Relaxed point defects in GeSi2ZnLi6Te2Se8 (P21)

Each is one defect in a periodic cell, named by the atoms that it adds and removes. Nearby atoms may have rearranged, and its site needn't be the most stable one. Unless it was free, the lattice is the bulk crystal's, which may come from another functional.

One Si vacancy (Ge4Li24Se32Si7Te8Zn4, charge -4), loosely relaxed in r2SCAN+rVV10:
79
Lattice="3.4449 6.643 -10.4202 3.4449 -6.643 -10.4202 -13.8463 0 -0.0208" pbc="T T T"
Se -6.325 0.077 -19.877
Se 0.61 0.104 -19.751
Li -3.875 0.707 -19.734
Te 3.94 -0.002 -17.931
Ge -7.277 0.799 -17.858
Se -2.762 0.01 -17.725
Zn -0.6 0.691 -17.619
Li -6.274 -2.581 -15.809
Te -5.928 0.074 -15.803
Se -3.997 3.188 -15.643
Si 0.378 -2.473 -15.473
Se 0.474 -0.216 -15.503
Li 2.839 0.458 -15.474
Te 2.805 -3.377 -15.425
Te 2.814 3.263 -15.431
Zn -3.119 4.281 -13.857
Se -3.422 -0.086 -13.81
Li -1.143 0.806 -13.735
Se -0.674 -3.24 -13.629
Zn -3.09 -2.358 -13.618
Se -0.67 3.428 -13.632
Li -7.377 0.346 -13.527
Te -7.459 3.237 -13.502
Te -7.48 -3.368 -13.397
Se 3.989 -0.078 -13.367
Ge 3.927 -2.399 -13.218
Ge 3.949 4.187 -13.217
Li -4.073 0.758 -11.6
Se -4.069 3.444 -11.607
Li -4.124 -5.85 -11.453
Se -4.159 -3.301 -11.537
Li 0.491 -2.385 -11.517
Li 0.505 4.161 -11.49
Se 2.847 -3.215 -11.365
Se 0.129 0.128 -11.43
Li 2.634 0.817 -11.402
Se 2.871 3.354 -11.361
Si -6.216 4.178 -11.408
Li 2.689 -5.788 -11.315
Si -6.266 -2.449 -11.255
Se -6.379 -0.22 -11.282
Si -0.707 -5.759 -9.569
Se -0.698 -3.502 -9.621
Se -7.146 3.303 -9.57
Si -0.745 0.928 -9.539
Se -0.688 3.166 -9.484
Li -9.542 4.229 -9.453
Se -7.168 -3.343 -9.439
Li -9.579 -2.507 -9.38
Se -9.797 0.078 -9.448
Li -2.994 4.193 -9.359
Li -2.971 -2.523 -9.328
Li -7.429 0.831 -9.307
Se -2.871 0.097 -9.233
Li 0.542 -2.908 -7.579
Ge -10.823 0.965 -7.59
Se -10.956 -3.462 -7.528
Te 0.551 -0.051 -7.496
Se -10.87 3.288 -7.451
Li 0.585 3.911 -7.513
Li -6.188 4.261 -7.387
Se -6.273 0.063 -7.155
Li -6.26 -2.582 -7.121
Zn -3.926 0.816 -7.095
Se -3.783 -3.376 -7.019
Se -3.802 3.281 -7.013
Li -9.675 -2.836 -5.559
Te -9.735 -0.066 -5.416
Si -7.324 0.888 -5.301
Se -7.393 3.133 -5.313
Si -3.056 -2.524 -5.068
Se -2.947 -0.227 -5.104
Li -0.599 0.474 -5.056
Se -6.525 0.122 -3.324
Li -4.132 0.861 -3.133
Li -11.04 0.502 -3.016
Se 0.442 -0.119 -2.943
Se -9.815 -0.234 -1.058
Se -3.171 0.036 -0.98

One Si vacancy (Ge4Li24Se32Si7Te8Zn4, charge -3, atomic moments summing to 0.6 μB), loosely relaxed in r2SCAN+rVV10:
79
Lattice="3.4449 6.643 -10.4202 3.4449 -6.643 -10.4202 -13.8463 0 -0.0208" pbc="T T T"
Se -6.344 0.074 -19.927
Se 0.6 0.097 -19.616
Te 4.017 -0.008 -17.861
Ge -7.191 0.831 -17.885
Se -2.885 -0.011 -17.797
Zn -0.698 0.762 -17.525
Li -6.253 -2.629 -15.856
Te -5.759 0.042 -15.765
Se -3.918 3.05 -15.712
Si 0.36 -2.481 -15.466
Se 0.428 -0.214 -15.493
Li 2.806 0.463 -15.459
Te 2.803 3.267 -15.457
Te 2.793 -3.352 -15.43
Zn -3.149 4.212 -13.894
Se -3.399 -0.133 -13.844
Li -1.13 0.84 -13.717
Se -0.678 -3.265 -13.617
Zn -3.082 -2.422 -13.607
Se -0.678 3.432 -13.628
Li -7.345 0.407 -13.498
Te -7.454 3.267 -13.504
Te -7.471 -3.337 -13.42
Se 4.017 -0.065 -13.382
Ge 3.927 -2.384 -13.228
Ge 3.933 4.204 -13.237
Li -4.037 0.751 -11.612
Se -4.08 3.425 -11.637
Se -4.148 -3.317 -11.523
Li 0.472 -2.403 -11.49
Li 0.503 4.158 -11.48
Li -4.043 -5.879 -11.42
Se 2.843 -3.211 -11.381
Se 0.104 0.11 -11.432
Li 2.612 0.816 -11.433
Se 2.874 3.355 -11.382
Si -6.216 4.189 -11.398
Li 2.623 -5.781 -11.343
Si -6.252 -2.437 -11.28
Se -6.337 -0.206 -11.291
Se -7.138 3.318 -9.558
Si -0.707 -5.758 -9.481
Se -0.684 -3.506 -9.545
Se -7.182 -3.313 -9.467
Se -9.803 0.087 -9.478
Si -0.749 0.925 -9.537
Se -0.686 3.161 -9.486
Li -9.544 4.218 -9.476
Li -7.396 -5.859 -9.415
Li -9.588 -2.478 -9.413
Li -2.984 4.176 -9.373
Li -2.961 -2.512 -9.323
Li -7.436 0.844 -9.332
Se -2.877 0.101 -9.229
Li 0.613 -2.89 -7.552
Ge -10.824 0.955 -7.614
Se -10.876 -3.441 -7.499
Te 0.556 -0.048 -7.496
Se -10.874 3.278 -7.482
Li 0.58 3.901 -7.51
Li -6.228 4.197 -7.326
Li -6.294 -2.524 -7.181
Se -6.29 0.078 -7.175
Zn -3.935 0.821 -7.096
Se -3.828 -3.358 -7.018
Se -3.823 3.293 -7.012
Li -9.578 -2.795 -5.546
Te -9.758 -0.045 -5.408
Si -7.341 0.861 -5.31
Se -7.399 3.106 -5.286
Si -3.074 -2.513 -5.066
Se -2.958 -0.219 -5.102
Li -0.605 0.491 -5.055
Se -6.556 0.051 -3.349
Li -4.169 0.828 -3.117
Li -11.031 0.528 -2.975
Se 0.447 -0.103 -2.941
Se -9.758 -0.22 -1.041
Se -3.249 0.022 -0.924

One Ge vacancy (Ge3Li24Se32Si8Te8Zn4, charge -4), relaxed in r2SCAN+rVV10:
79
Lattice="3.4449 6.643 -10.4202 3.4449 -6.643 -10.4202 -13.8463 0 -0.0208" pbc="T T T"
Se -6.437 0.002 -19.657
Se 0.418 0.149 -19.704
Te 4.04 0.244 -17.971
Se -2.866 0.113 -17.557
Zn -0.536 0.837 -17.542
Li -6.478 2.608 -16.009
Li -6.322 -2.722 -15.839
Te -6.276 -0.034 -15.767
Se -4.041 3.084 -15.69
Li 2.905 0.42 -15.576
Si -3.946 0.776 -15.642
Te 2.867 -3.34 -15.535
Si 0.455 -2.444 -15.501
Se 0.514 -0.168 -15.536
Te 2.781 3.284 -15.514
Zn -3.084 4.224 -13.767
Zn -2.951 -2.404 -13.67
Se -2.925 0.052 -13.722
Se -0.567 -3.193 -13.614
Se -0.695 3.488 -13.65
Li -0.606 0.943 -13.548
Te -7.478 -3.44 -13.407
Se 3.95 -0.144 -13.389
Li -7.461 0.445 -13.356
Te -7.491 3.3 -13.425
Ge 3.868 4.264 -13.267
Ge 3.89 -2.477 -13.198
Se -4.084 -3.215 -11.593
Se -4.085 3.446 -11.632
Li -4.062 -5.802 -11.54
Li -4.013 0.847 -11.522
Li 0.481 4.245 -11.466
Se 2.868 -3.4 -11.365
Li 0.577 -2.393 -11.379
Li 2.657 0.842 -11.435
Se 2.816 3.368 -11.428
Si -6.237 4.241 -11.365
Si -6.244 -2.453 -11.323
Se -6.267 -0.213 -11.305
Se 0.186 0.137 -11.335
Li 2.689 -6.081 -11.138
Se -0.835 -3.475 -9.628
Se -9.758 0.008 -9.599
Li -9.533 4.316 -9.561
Si -0.827 -5.74 -9.466
Se -7.149 -3.357 -9.503
Se -7.074 3.344 -9.503
Se -0.663 3.265 -9.464
Li -7.655 -5.942 -9.416
Li -7.45 0.851 -9.37
Si -0.674 1.018 -9.439
Li -2.955 4.229 -9.351
Li -3.013 -2.389 -9.31
Li -9.747 -2.574 -9.23
Se -2.855 0.213 -9.249
Li 0.714 -3.622 -7.704
Ge -10.797 0.805 -7.691
Li 0.867 4.19 -7.713
Te 0.559 -0.188 -7.57
Se -10.732 3.142 -7.55
Li -6.363 -2.416 -7.273
Li -6.263 4.232 -7.285
Se -6.287 0.183 -7.172
Se -11.051 -2.713 -7.114
Zn -3.945 0.883 -7.124
Se -3.92 -3.284 -7.015
Se -3.844 3.369 -7.012
Te -9.645 -0.389 -5.596
Si -7.467 0.941 -5.324
Li -0.528 0.479 -5.157
Se -7.391 3.242 -5.242
Si -3.047 -2.45 -5.091
Se -2.935 -0.16 -5.134
Se -6.55 0.055 -3.411
Li -10.969 0.293 -3.138
Li -4.17 0.878 -3.149
Se 0.418 -0.056 -2.965
Se -9.766 -0.175 -1.009
Se -3.387 0.055 -0.945

One Ge vacancy (Ge3Li24Se32Si8Te8Zn4, charge -3, atomic moments summing to 0.6 μB), relaxed in r2SCAN+rVV10:
79
Lattice="3.4449 6.643 -10.4202 3.4449 -6.643 -10.4202 -13.8463 0 -0.0208" pbc="T T T"
Se -6.678 0.047 -19.828
Se 0.533 0.117 -19.667
Te 4.323 0.205 -18.161
Se -2.83 0.104 -17.551
Zn -0.49 0.844 -17.543
Li -6.456 2.604 -15.994
Li -6.305 -2.752 -15.795
Te -6.237 -0.055 -15.814
Li 3.065 0.349 -15.705
Se -4.024 3.071 -15.674
Se 0.615 -0.162 -15.57
Si -3.906 0.769 -15.631
Te 2.861 -3.362 -15.517
Si 0.457 -2.44 -15.508
Te 2.779 3.261 -15.496
Se -2.904 0.044 -13.711
Se -0.706 3.467 -13.651
Zn -3.101 4.209 -13.731
Se -0.571 -3.183 -13.624
Zn -2.965 -2.416 -13.648
Li -0.573 0.926 -13.591
Te -7.469 -3.452 -13.381
Se 3.982 -0.118 -13.435
Li -7.426 0.455 -13.391
Te -7.475 3.34 -13.407
Ge 3.88 4.24 -13.261
Ge 3.918 -2.442 -13.216
Se -4.094 -3.226 -11.566
Se -4.146 3.47 -11.581
Li -4.102 -5.822 -11.469
Li 2.658 0.824 -11.468
Li -4.01 0.857 -11.509
Li 0.479 4.227 -11.485
Li 2.529 -5.9 -11.393
Se 2.861 -3.309 -11.377
Li 0.558 -2.356 -11.415
Se 0.186 0.144 -11.355
Se 2.809 3.351 -11.437
Si -6.248 -2.441 -11.306
Se -6.27 -0.202 -11.317
Si -6.299 4.267 -11.292
Si -0.737 -5.754 -9.551
Se -0.78 -3.496 -9.641
Se -9.748 0.075 -9.605
Se -7.177 -3.304 -9.472
Si -0.674 1.01 -9.458
Se -0.656 3.255 -9.477
Se -7.195 3.378 -9.453
Li -9.696 4.249 -9.464
Li -9.742 -2.476 -9.253
Li -2.97 -2.402 -9.318
Li -7.419 0.859 -9.347
Li -2.942 4.202 -9.344
Li -7.763 -5.836 -9.232
Se -2.846 0.197 -9.246
Li 0.677 -3.543 -7.651
Ge -10.814 0.79 -7.686
Te 0.555 -0.202 -7.58
Li 0.724 4.087 -7.59
Se -10.832 3.125 -7.449
Li -6.231 4.205 -7.269
Li -6.332 -2.419 -7.245
Se -6.266 0.172 -7.154
Se -11.018 -2.762 -7.148
Zn -3.921 0.862 -7.111
Se -3.891 -3.29 -7.022
Se -3.823 3.352 -7.014
Te -9.646 -0.395 -5.608
Si -7.473 0.933 -5.328
Se -7.381 3.23 -5.236
Si -3.05 -2.464 -5.081
Se -2.921 -0.176 -5.114
Li -0.505 0.445 -5.148
Se -6.628 0.039 -3.384
Li -4.262 0.903 -3.227
Li -10.897 0.271 -3.099
Se 0.478 -0.079 -2.962
Se -3.421 0.041 -1.068
Se -9.86 -0.142 -0.85

One interstitial Se atom (Ge4Li24Se33Si8Te8Zn4, charge -2), loosely relaxed in r2SCAN+rVV10:
81
Lattice="3.4449 6.643 -10.4202 3.4449 -6.643 -10.4202 -13.8463 0 -0.0208" pbc="T T T"
Se 0.246 0.24 -19.863
Se -6.006 0.25 -19.878
Ge -7.191 0.831 -17.994
Te 4.724 -0.867 -17.905
Se 2.966 1.42 -17.886
Zn -0.435 0.863 -17.581
Se -2.806 0.112 -17.524
Li 3.03 -0.244 -15.858
Li -6.442 -2.712 -15.798
Te -6.163 0.041 -15.682
Se -3.956 3.176 -15.672
Si 0.332 -2.497 -15.572
Se 0.533 -0.24 -15.608
Si -3.8 0.9 -15.646
Te 2.698 -3.479 -15.368
Te 2.828 3.337 -15.258
Zn -3.054 -2.44 -13.771
Se -0.708 -3.212 -13.704
Se -2.937 0.051 -13.737
Zn -3.003 4.265 -13.685
Li -0.576 0.942 -13.618
Se -0.641 3.499 -13.558
Se 3.684 -0.108 -13.465
Te -7.637 -3.351 -13.393
Li -7.78 0.533 -13.357
Te -7.633 3.303 -13.336
Ge 3.755 -2.414 -13.162
Ge 3.757 4.325 -13.053
Li -4.219 -5.73 -11.686
Se -4.206 -3.161 -11.714
Li 0.491 -2.245 -11.679
Se -4.127 3.473 -11.619
Se -6.304 -0.103 -11.507
Li -4.026 0.9 -11.541
Si -6.299 -2.334 -11.416
Se 0.185 0.204 -11.363
Se 2.704 -3.28 -11.32
Li 2.683 0.905 -11.31
Si -6.286 4.237 -11.349
Li 0.419 4.228 -11.249
Li 2.584 -5.837 -11.133
Se 2.802 3.475 -11.145
Se -1.12 -3.218 -10.147
Si -1.118 -5.402 -9.614
Se -9.676 -0.188 -9.645
Se -7.036 -3.175 -9.479
Li -7.434 0.818 -9.453
Si -0.795 0.892 -9.472
Se -7.13 3.353 -9.475
Li -9.571 -2.687 -9.423
Li -2.973 4.293 -9.389
Li -9.506 4.376 -9.393
Li -7.119 -5.665 -9.327
Li -3.253 -2.374 -9.348
Se -2.98 0.159 -9.283
Se -0.74 3.133 -9.305
Li 0.463 -2.986 -8.12
Ge -10.591 0.92 -7.783
Te 0.542 -0.169 -7.555
Se -10.977 -3.505 -7.458
Se -10.995 3.588 -7.5
Li 0.62 2.646 -7.327
Li -6.191 -2.413 -7.216
Se -6.327 0.124 -7.171
Li -6.295 4.182 -7.246
Zn -3.971 0.845 -7.12
Se -3.91 3.33 -7.098
Se -3.824 -3.293 -6.961
Li -9.824 -2.954 -5.362
Te -9.669 -0.208 -5.285
Si -7.39 0.812 -5.267
Se -7.542 3.111 -5.296
Se -2.974 -0.156 -5.108
Li -0.55 0.25 -5.075
Si -3.004 -2.441 -5.017
Se -6.417 0.087 -3.345
Li -11.104 0.454 -3.015
Li -4.008 0.879 -2.999
Se 0.326 0.005 -2.796
Se -9.857 -0.18 -1.009
Se -3.345 0.092 -0.703

One interstitial Te atom (Ge4Li24Se32Si8Te9Zn4, charge -2), relaxed in r2SCAN+rVV10:
81
Lattice="3.4449 6.643 -10.4202 3.4449 -6.643 -10.4202 -13.8463 0 -0.0208" pbc="T T T"
Se -6.292 0.162 -19.924
Se 0.554 0.094 -19.631
Ge -7.395 0.896 -18.02
Te 4.04 -0.242 -17.948
Se -2.912 0.07 -17.645
Zn -0.554 0.828 -17.541
Si -3.986 0.867 -15.795
Li -6.361 -2.67 -15.746
Te -6.405 0.089 -15.69
Li 2.824 0.474 -15.67
Se -3.984 3.159 -15.729
Se 0.466 -0.211 -15.575
Te 2.828 -3.346 -15.458
Si 0.429 -2.492 -15.525
Te 2.834 3.265 -15.461
Se -3.054 0.032 -13.921
Zn -2.972 -2.433 -13.826
Se -0.645 -3.24 -13.683
Zn -2.989 4.179 -13.713
Li -0.731 0.868 -13.626
Se -0.615 3.39 -13.577
Se 3.718 -0.048 -13.497
Te -7.491 3.196 -13.452
Te -7.565 -3.376 -13.369
Ge 3.829 -2.347 -13.191
Ge 3.897 4.159 -13.185
Li -8.459 0.933 -11.961
Se -3.973 -3.229 -11.748
Se -6.106 -0.199 -11.727
Li 2.135 0.682 -11.589
Li -3.9 0.844 -11.616
Se -4.096 3.409 -11.635
Li -4.022 -5.78 -11.443
Se 2.713 -3.294 -11.415
Li 0.361 -2.53 -11.428
Si -6.098 -2.406 -11.448
Se -0.35 -0.133 -11.378
Li 0.598 4.131 -11.373
Si -6.237 4.212 -11.418
Li 2.551 -5.819 -11.339
Se 2.942 3.152 -11.325
Se -8.861 -0.632 -10.137
Li -9.296 -3.028 -9.634
Se -0.859 3.08 -9.642
Se -7.171 3.306 -9.588
Se -6.679 -3.431 -9.526
Si -1.091 0.84 -9.477
Li -7.358 -5.839 -9.424
Si -0.718 -5.767 -9.429
Se -0.718 -3.532 -9.415
Li -3.023 -2.483 -9.39
Li -9.641 4.298 -9.4
Li -7.009 0.764 -9.34
Li -3.03 4.178 -9.346
Se -3.262 0.12 -9.25
Te 2.684 -0.186 -9.056
Ge -9.584 1.509 -7.759
Li 0.618 2.876 -7.671
Se -10.879 -3.418 -7.602
Li 0.629 -2.576 -7.562
Te 0.05 0.111 -7.384
Se -10.926 3.488 -7.395
Li -6.204 -2.467 -7.26
Li -6.275 4.096 -7.326
Se -3.831 -3.339 -6.979
Se -6.276 0.032 -7.001
Zn -3.96 0.802 -7.005
Se -3.85 3.286 -7.026
Li -9.792 -2.707 -5.508
Te -9.768 0.048 -5.352
Se -7.453 3.107 -5.305
Si -7.399 0.805 -5.167
Si -3.027 -2.509 -5.033
Se -3.027 -0.238 -4.995
Li -0.725 0.552 -4.868
Se -6.486 0.005 -3.25
Li -4.163 0.864 -3.053
Li -11.045 0.487 -2.935
Se 0.421 -0.158 -2.837
Se -9.721 -0.202 -0.988
Se -3.303 -0.001 -0.89

One interstitial Te atom (Ge4Li24Se32Si8Te9Zn4, charge -1, atomic moments summing to 0.6 μB), relaxed in r2SCAN+rVV10:
81
Lattice="3.4449 6.643 -10.4202 3.4449 -6.643 -10.4202 -13.8463 0 -0.0208" pbc="T T T"
Se -6.318 0.256 -19.943
Se 0.54 0.087 -19.622
Ge -7.438 0.954 -18.03
Te 4.013 -0.195 -17.942
Se -2.89 0.043 -17.61
Zn -0.532 0.82 -17.517
Si -4.004 0.873 -15.801
Li -6.367 -2.614 -15.726
Te -6.433 0.135 -15.718
Se -3.966 3.16 -15.735
Li 2.856 0.431 -15.585
Si 0.41 -2.487 -15.516
Se 0.469 -0.205 -15.527
Te 2.814 -3.339 -15.441
Te 2.83 3.235 -15.444
Se -3.169 0.016 -13.887
Zn -2.994 -2.441 -13.837
Se -0.676 -3.265 -13.698
Li -0.861 0.888 -13.668
Zn -2.997 4.176 -13.707
Se -0.616 3.407 -13.581
Te -7.48 3.177 -13.468
Te -7.556 -3.411 -13.372
Se 3.854 -0.062 -13.433
Ge 3.85 -2.369 -13.18
Ge 3.934 4.189 -13.221
Li 2.011 0.789 -11.872
Se -3.979 -3.215 -11.74
Li -8.597 1.071 -11.685
Se -6.221 -0.229 -11.625
Se -4.094 3.388 -11.629
Li 0.33 -2.529 -11.474
Li -3.983 0.821 -11.55
Li -4.035 -5.777 -11.43
Li 2.507 -5.799 -11.386
Se 2.683 -3.27 -11.419
Si -6.115 -2.455 -11.428
Se -0.351 -0.123 -11.44
Se 2.971 3.163 -11.367
Li 0.601 4.129 -11.371
Si -6.235 4.197 -11.439
Se -8.815 -0.785 -9.908
Li -9.332 -3.298 -9.646
Se -0.817 3.064 -9.607
Se -7.209 3.28 -9.619
Si -0.744 -5.769 -9.453
Se -6.679 -3.499 -9.516
Se -0.731 -3.536 -9.462
Si -1.048 0.827 -9.518
Li -7.337 -5.917 -9.396
Li -3.028 -2.504 -9.371
Li -3.004 4.172 -9.36
Li -9.662 4.38 -9.436
Se -3.198 0.101 -9.206
Te 2.758 0.108 -9.236
Li -6.957 0.764 -9.242
Ge -9.524 1.674 -7.739
Se -10.906 -3.358 -7.583
Li 0.597 2.947 -7.589
Li 0.548 -2.721 -7.526
Te 0.219 0.018 -7.49
Se -10.929 3.578 -7.396
Li -6.2 -2.48 -7.273
Li -6.286 4.067 -7.338
Se -3.819 -3.344 -6.973
Se -6.209 0.019 -6.966
Zn -3.912 0.828 -6.966
Se -3.839 3.303 -7.034
Li -9.775 -2.727 -5.497
Te -9.772 0.042 -5.465
Se -7.473 3.097 -5.31
Si -7.397 0.795 -5.18
Si -3.013 -2.504 -5.036
Se -2.906 -0.228 -5.006
Li -0.577 0.526 -4.945
Se -6.513 0.001 -3.252
Li -4.163 0.831 -3.095
Li -10.994 0.442 -2.998
Se 0.457 -0.135 -2.841
Se -9.73 -0.22 -0.999
Se -3.327 -0.018 -0.904

One interstitial Li atom (Ge4Li25Se32Si8Te8Zn4, charge +1), loosely relaxed in r2SCAN+rVV10:
81
Lattice="3.4449 6.643 -10.4202 3.4449 -6.643 -10.4202 -13.8463 0 -0.0208" pbc="T T T"
Se -6.321 0.119 -19.92
Se 0.587 0.155 -19.648
Ge -7.394 0.959 -18.088
Te 4.003 0.001 -17.882
Se -2.834 0.066 -17.622
Zn -0.483 0.833 -17.517
Te -6.329 0.009 -15.858
Li -6.4 -2.785 -15.834
Si -3.903 0.847 -15.784
Se -3.996 3.124 -15.781
Si 0.403 -2.502 -15.561
Se 0.476 -0.228 -15.521
Te 2.82 -3.351 -15.424
Li 2.836 0.465 -15.43
Te 2.777 3.245 -15.312
Se -0.74 -3.311 -13.783
Zn -3.075 -2.471 -13.829
Se -3.142 -0.003 -13.824
Zn -3.052 4.148 -13.76
Se -0.695 3.391 -13.629
Li -0.715 0.784 -13.503
Te -7.523 -3.347 -13.379
Te -7.511 3.302 -13.398
Se 3.92 -0.054 -13.316
Li -7.53 0.518 -13.335
Ge 3.887 -2.366 -13.207
Ge 3.896 4.271 -13.142
Se -4.054 -3.216 -11.694
Li 0.332 -2.675 -11.666
Se -4.08 3.416 -11.638
Li -4.009 -5.795 -11.501
Li -4.034 0.847 -11.499
Li 0.469 4.227 -11.488
Li 2.588 -5.822 -11.378
Se 2.803 -3.252 -11.361
Si -6.177 -2.412 -11.359
Li 2.625 0.971 -11.397
Se -6.285 -0.185 -11.344
Se 0.255 -0.087 -11.266
Se 2.832 3.461 -11.284
Si -6.213 4.22 -11.345
Li 1.84 -1.558 -9.637
Si -0.724 -5.691 -9.498
Se -0.617 -3.442 -9.476
Se -6.965 -3.33 -9.482
Li -9.367 -2.633 -9.48
Se -9.891 -0.027 -9.469
Si -0.748 0.873 -9.484
Se -0.656 3.097 -9.543
Se -7.114 3.322 -9.511
Li -7.391 -5.803 -9.369
Li -2.944 -2.511 -9.391
Li -7.499 0.826 -9.415
Li -9.502 4.216 -9.438
Li -2.904 4.198 -9.42
Se -2.878 0.07 -9.247
Se -10.911 -3.343 -7.572
Ge -10.869 0.928 -7.592
Se -10.889 3.24 -7.533
Li 0.573 3.845 -7.545
Te 0.511 -0.056 -7.395
Li 0.492 -2.945 -7.319
Li -6.149 -2.459 -7.272
Li -6.176 4.139 -7.328
Se -6.315 0.093 -7.235
Zn -3.947 0.828 -7.13
Se -3.775 3.305 -7.11
Se -3.784 -3.344 -7.024
Li -9.813 -2.823 -5.441
Te -9.772 -0.036 -5.402
Si -7.366 0.85 -5.373
Se -7.484 3.127 -5.399
Si -3.06 -2.501 -5.056
Se -2.993 -0.223 -5.115
Li -0.655 0.507 -4.957
Se -6.617 -0.015 -3.419
Li -4.238 0.785 -3.167
Se 0.489 -0.059 -2.905
Li -10.975 0.506 -2.88
Se -9.706 -0.191 -0.907
Se -3.299 0.09 -0.942

One interstitial Zn atom (Ge4Li24Se32Si8Te8Zn5, charge +2), relaxed in r2SCAN+rVV10:
81
Lattice="3.4449 6.643 -10.4202 3.4449 -6.643 -10.4202 -13.8463 0 -0.0208" pbc="T T T"
Se -6.462 0.034 -19.945
Li -4.033 -0.415 -19.553
Se 0.546 0.168 -19.534
Ge -7.404 0.968 -18.056
Te 3.991 0.066 -17.834
Se -2.776 0.132 -17.493
Zn -0.422 0.926 -17.407
Li -6.305 -2.779 -15.889
Te -6.329 0.018 -15.848
Si -3.909 0.882 -15.692
Se -3.992 3.153 -15.688
Te 2.809 -3.31 -15.4
Si 0.394 -2.406 -15.421
Se 0.498 -0.132 -15.404
Li 2.85 0.606 -15.37
Te 2.817 3.388 -15.404
Se -3.213 0.038 -13.714
Zn -3.021 4.221 -13.7
Se -0.659 -3.169 -13.561
Zn -3.035 -2.435 -13.645
Se -0.68 3.444 -13.613
Li -0.813 0.879 -13.479
Te -7.457 -3.302 -13.419
Te -7.51 3.37 -13.356
Ge 3.946 -2.331 -13.258
Se 3.943 -0.025 -13.28
Li -7.521 0.585 -13.308
Ge 3.876 4.306 -13.167
Se -4.102 3.541 -11.56
Se -4.139 -3.144 -11.506
Li 2.375 -5.913 -11.403
Li -4.005 -5.727 -11.388
Li 0.541 -2.422 -11.403
Li -4.053 0.939 -11.396
Li 2.524 0.878 -11.396
Se 2.763 3.408 -11.382
Li 0.41 4.207 -11.441
Se 2.974 -3.3 -11.341
Si -6.261 -2.306 -11.33
Se -6.34 -0.088 -11.265
Se 0.134 0.056 -11.301
Si -6.223 4.36 -11.345
Li -8.685 -4.971 -11.069
Si -0.784 -5.67 -9.469
Se -0.677 -3.444 -9.498
Se -7.284 -3.315 -9.545
Zn -9.559 -2.325 -9.484
Se -9.768 0.11 -9.514
Si -0.75 0.961 -9.462
Se -0.671 3.187 -9.45
Li -9.668 4.089 -9.516
Se -7.154 3.584 -9.439
Li -2.914 -2.39 -9.286
Li -7.416 1.024 -9.274
Li -2.918 4.24 -9.296
Se -2.886 0.17 -9.168
Se -10.805 -3.318 -7.579
Ge -10.886 0.894 -7.612
Li 0.595 -2.793 -7.517
Se -10.865 3.21 -7.524
Li 0.616 3.904 -7.496
Te 0.521 -0.024 -7.414
Li -6.257 -2.483 -7.282
Se -6.256 0.132 -7.175
Li -6.118 4.19 -7.154
Se -3.822 -3.251 -6.992
Zn -3.891 0.889 -7.035
Se -3.764 3.366 -6.965
Te -9.717 -0.065 -5.472
Li -9.784 -2.827 -5.391
Si -7.332 0.879 -5.328
Se -7.412 3.153 -5.252
Si -3.062 -2.409 -5.029
Se -2.964 -0.133 -5.014
Li -0.587 0.544 -4.94
Se -6.644 0.042 -3.347
Li -10.889 0.431 -3.064
Li -4.274 0.923 -3.115
Se 0.522 0.008 -2.82
Se -9.773 -0.032 -0.901
Se -3.454 0.037 -0.917

One interstitial Zn atom (Ge4Li24Se32Si8Te8Zn5, charge +1, atomic moments summing to 0.6 μB), loosely relaxed in r2SCAN+rVV10:
81
Lattice="3.4449 6.643 -10.4202 3.4449 -6.643 -10.4202 -13.8463 0 -0.0208" pbc="T T T"
Se -6.435 0.046 -19.974
Li -4.039 -0.369 -19.552
Se 0.416 0.182 -19.615
Ge -7.412 0.974 -18.017
Te 3.84 0.024 -17.895
Se -2.804 0.105 -17.438
Zn -0.466 0.888 -17.439
Li -6.292 -2.78 -15.851
Te -6.229 -0.053 -15.655
Si -3.895 0.829 -15.583
Se -3.992 3.115 -15.644
Te 2.816 -3.327 -15.399
Si 0.406 -2.417 -15.423
Se 0.504 -0.147 -15.435
Li 2.856 0.574 -15.434
Te 2.822 3.373 -15.429
Zn -3.018 4.197 -13.69
Se -0.64 -3.185 -13.56
Zn -3.012 -2.405 -13.61
Se -3.026 0.06 -13.634
Se -0.656 3.455 -13.605
Li -0.671 0.908 -13.463
Te -7.472 -3.32 -13.397
Te -7.519 3.377 -13.375
Ge 3.938 -2.333 -13.257
Se 3.948 -0.025 -13.32
Li -7.504 0.582 -13.29
Ge 3.868 4.306 -13.191
Se -4.111 3.537 -11.551
Se -4.148 -3.139 -11.495
Li 2.36 -5.931 -11.354
Li -4.046 -5.709 -11.447
Li 0.533 -2.463 -11.377
Li -4.026 0.926 -11.413
Li 2.554 0.879 -11.421
Se 2.762 3.405 -11.402
Li 0.425 4.239 -11.437
Si -6.234 4.363 -11.359
Se 2.975 -3.279 -11.331
Si -6.268 -2.301 -11.318
Se -6.316 -0.08 -11.25
Se 0.18 0.029 -11.281
Li -8.701 -4.978 -11.068
Si -0.872 -5.707 -9.462
Se -0.743 -3.47 -9.509
Se -7.294 -3.29 -9.532
Zn -9.567 -2.262 -9.463
Se -9.737 0.176 -9.533
Si -0.734 0.953 -9.466
Se -0.677 3.179 -9.476
Li -9.693 4.159 -9.525
Se -7.166 3.604 -9.448
Li -2.946 -2.396 -9.268
Li -7.383 1.054 -9.27
Li -2.923 4.259 -9.293
Se -2.872 0.163 -9.175
Se -10.805 -3.213 -7.609
Li 0.611 -2.814 -7.578
Ge -10.867 0.928 -7.622
Se -10.865 3.243 -7.506
Li 0.594 3.92 -7.512
Te 0.548 -0.023 -7.433
Li -6.285 -2.498 -7.246
Se -6.253 0.138 -7.167
Li -6.131 4.187 -7.151
Se -3.847 -3.274 -6.987
Zn -3.885 0.887 -7.044
Se -3.767 3.362 -6.967
Te -9.705 -0.052 -5.48
Li -9.779 -2.844 -5.433
Si -7.324 0.888 -5.31
Se -7.395 3.161 -5.222
Si -3.054 -2.424 -5.042
Se -2.955 -0.145 -5.032
Li -0.583 0.531 -4.98
Se -6.625 0.027 -3.344
Li -10.932 0.421 -3.091
Li -4.263 0.911 -3.13
Se 0.481 0.008 -2.847
Se -9.791 -0.031 -0.939
Se -3.499 0.041 -0.926
